Relaxed structures from a DFT study of Ge on Ru's site at the coherent twin boundary on (111) in Ru (Fm-3m)

They can include metastable forms and reference structures, such as a clean host or a free molecule. Learned potentials proposed many of the starting structures, and made any amorphous part.

A guest at one site (GeRu191), relaxed in r2SCAN:
192
Lattice="8.0305 -4.6364 0 0 9.2729 0 0 0 34.8831" pbc="T T T"
Ru 4.015 -2.318 0.041
Ru 6.671 -2.281 0.041
Ge 0 0 0.041
Ru 2.72 0 0.041
Ru 5.354 0 0.041
Ru 4.015 2.318 0.041
Ru 6.671 2.281 0.041
Ru 1.36 2.355 0.041
Ru 0 4.636 0.041
Ru 2.677 4.636 0.041
Ru 5.311 4.636 0.041
Ru 1.36 6.918 0.041
Ru 5.362 -3.096 2.225
Ru 4.009 -0.776 2.236
Ru 6.698 -0.776 2.236
Ru 2.669 1.541 2.225
Ru 5.354 1.553 2.236
Ru 1.332 3.86 2.236
Ru 4.021 3.86 2.236
Ru 0 6.191 2.225
Ru 2.677 6.189 2.236
Ru 1.361 -0.786 2.266
Ru 0 1.572 2.266
Ru 6.669 3.851 2.266
Ru 6.698 -3.867 4.404
Ru 2.671 -1.542 4.378
Ru 5.349 -1.54 4.407
Ru 1.333 0.77 4.404
Ru 4.022 0.774 4.407
Ru 6.69 0.766 4.407
Ru 0 3.084 4.378
Ru 2.681 3.096 4.407
Ru 5.36 3.095 4.378
Ru 1.341 5.403 4.407
Ru 4.008 5.41 4.407
Ru 0 7.734 4.404
Ru 4.021 -2.322 6.631
Ru 6.689 -2.318 6.629
Ru 0 0 6.629
Ru 2.679 0.003 6.629
Ru 5.354 0 6.617
Ru 1.342 2.319 6.629
Ru 4.009 2.315 6.631
Ru 6.694 2.315 6.629
Ru 0 4.643 6.631
Ru 2.677 4.636 6.617
Ru 5.352 4.639 6.629
Ru 1.337 6.952 6.629
Ru 5.354 -3.091 8.763
Ru 1.338 -0.773 8.765
Ru 4.016 -0.773 8.764
Ru 6.692 -0.772 8.764
Ru 0 1.545 8.765
Ru 2.677 1.545 8.763
Ru 5.353 1.545 8.764
Ru 1.339 3.864 8.764
Ru 4.015 3.864 8.764
Ru 6.692 3.864 8.765
Ru 0 6.182 8.763
Ru 2.677 6.181 8.764
Ru 4.014 -2.317 10.901
Ru 6.692 -2.317 10.9
Ru 0 0 10.902
Ru 2.677 -0.001 10.9
Ru 5.354 0 10.898
Ru 1.338 2.319 10.9
Ru 4.017 2.319 10.901
Ru 6.691 2.318 10.9
Ru 0 4.635 10.901
Ru 2.677 4.636 10.898
Ru 5.353 4.636 10.9
Ru 1.339 6.955 10.9
Ru 6.692 -3.864 13.127
Ru 2.676 -1.545 13.126
Ru 5.353 -1.546 13.127
Ru 1.339 0.773 13.127
Ru 4.015 0.774 13.127
Ru 6.693 0.772 13.127
Ru 0 3.091 13.126
Ru 2.678 3.091 13.127
Ru 5.354 3.091 13.126
Ru 1.338 5.409 13.127
Ru 4.015 5.41 13.127
Ru 0 7.727 13.127
Ru 5.353 -3.091 15.291
Ru 1.338 -0.773 15.292
Ru 4.016 -0.773 15.292
Ru 6.692 -0.772 15.292
Ru 0 1.545 15.292
Ru 2.677 1.546 15.291
Ru 5.353 1.545 15.292
Ru 1.339 3.864 15.292
Ru 4.015 3.864 15.292
Ru 6.692 3.864 15.292
Ru 0 6.182 15.291
Ru 2.677 6.182 15.292
Ru 4.015 -2.318 17.482
Ru 6.692 -2.318 17.482
Ru 0 0 17.482
Ru 2.677 0 17.482
Ru 5.354 0 17.482
Ru 1.338 2.318 17.482
Ru 4.015 2.318 17.482
Ru 6.692 2.318 17.482
Ru 0 4.636 17.482
Ru 2.677 4.636 17.482
Ru 5.354 4.636 17.482
Ru 1.338 6.955 17.482
Ru 6.692 -3.864 19.673
Ru 2.677 -1.546 19.674
Ru 5.353 -1.545 19.673
Ru 1.338 0.773 19.673
Ru 4.016 0.773 19.673
Ru 6.692 0.772 19.673
Ru 0 3.091 19.674
Ru 2.677 3.091 19.673
Ru 5.353 3.091 19.674
Ru 1.339 5.409 19.673
Ru 4.015 5.409 19.673
Ru 0 7.728 19.673
Ru 5.354 -3.091 21.838
Ru 1.339 -0.773 21.838
Ru 4.015 -0.774 21.838
Ru 6.693 -0.772 21.838
Ru 0 1.546 21.838
Ru 2.676 1.545 21.838
Ru 5.353 1.546 21.838
Ru 1.338 3.864 21.838
Ru 4.015 3.863 21.838
Ru 6.692 3.864 21.838
Ru 0 6.182 21.838
Ru 2.678 6.182 21.838
Ru 4.017 -2.319 24.064
Ru 6.691 -2.318 24.064
Ru 0 0 24.063
Ru 2.677 0.001 24.064
Ru 5.354 0 24.067
Ru 1.339 2.318 24.064
Ru 4.014 2.317 24.064
Ru 6.692 2.317 24.064
Ru 0 4.638 24.064
Ru 2.677 4.636 24.067
Ru 5.353 4.637 24.064
Ru 1.338 6.954 24.064
Ru 6.692 -3.864 26.199
Ru 2.677 -1.545 26.202
Ru 5.353 -1.545 26.201
Ru 1.338 0.773 26.199
Ru 4.016 0.773 26.201
Ru 6.692 0.772 26.201
Ru 0 3.091 26.202
Ru 2.677 3.091 26.201
Ru 5.354 3.091 26.202
Ru 1.339 5.409 26.201
Ru 4.015 5.409 26.201
Ru 0 7.727 26.199
Ru 4.009 -2.315 28.333
Ru 6.694 -2.315 28.336
Ru 0 0 28.336
Ru 2.679 -0.003 28.336
Ru 5.354 0 28.348
Ru 1.337 2.321 28.336
Ru 4.021 2.322 28.333
Ru 6.689 2.318 28.336
Ru 0 4.629 28.333
Ru 2.677 4.636 28.348
Ru 5.352 4.634 28.336
Ru 1.342 6.954 28.336
Ru 5.36 -3.095 30.587
Ru 1.333 -0.77 30.561
Ru 4.022 -0.774 30.558
Ru 6.69 -0.766 30.558
Ru 0 1.539 30.561
Ru 2.671 1.542 30.587
Ru 5.349 1.54 30.558
Ru 1.341 3.87 30.558
Ru 4.008 3.863 30.558
Ru 6.698 3.867 30.561
Ru 0 6.189 30.587
Ru 2.681 6.176 30.558
Ru 6.669 -3.851 32.699
Ru 5.354 -1.553 32.729
Ru 2.669 -1.541 32.74
Ru 1.361 0.786 32.699
Ru 4.009 0.776 32.729
Ru 6.698 0.776 32.729
Ru 0 3.082 32.74
Ru 2.677 3.084 32.729
Ru 5.362 3.096 32.74
Ru 1.332 5.413 32.729
Ru 4.021 5.413 32.729
Ru 0 7.701 32.699
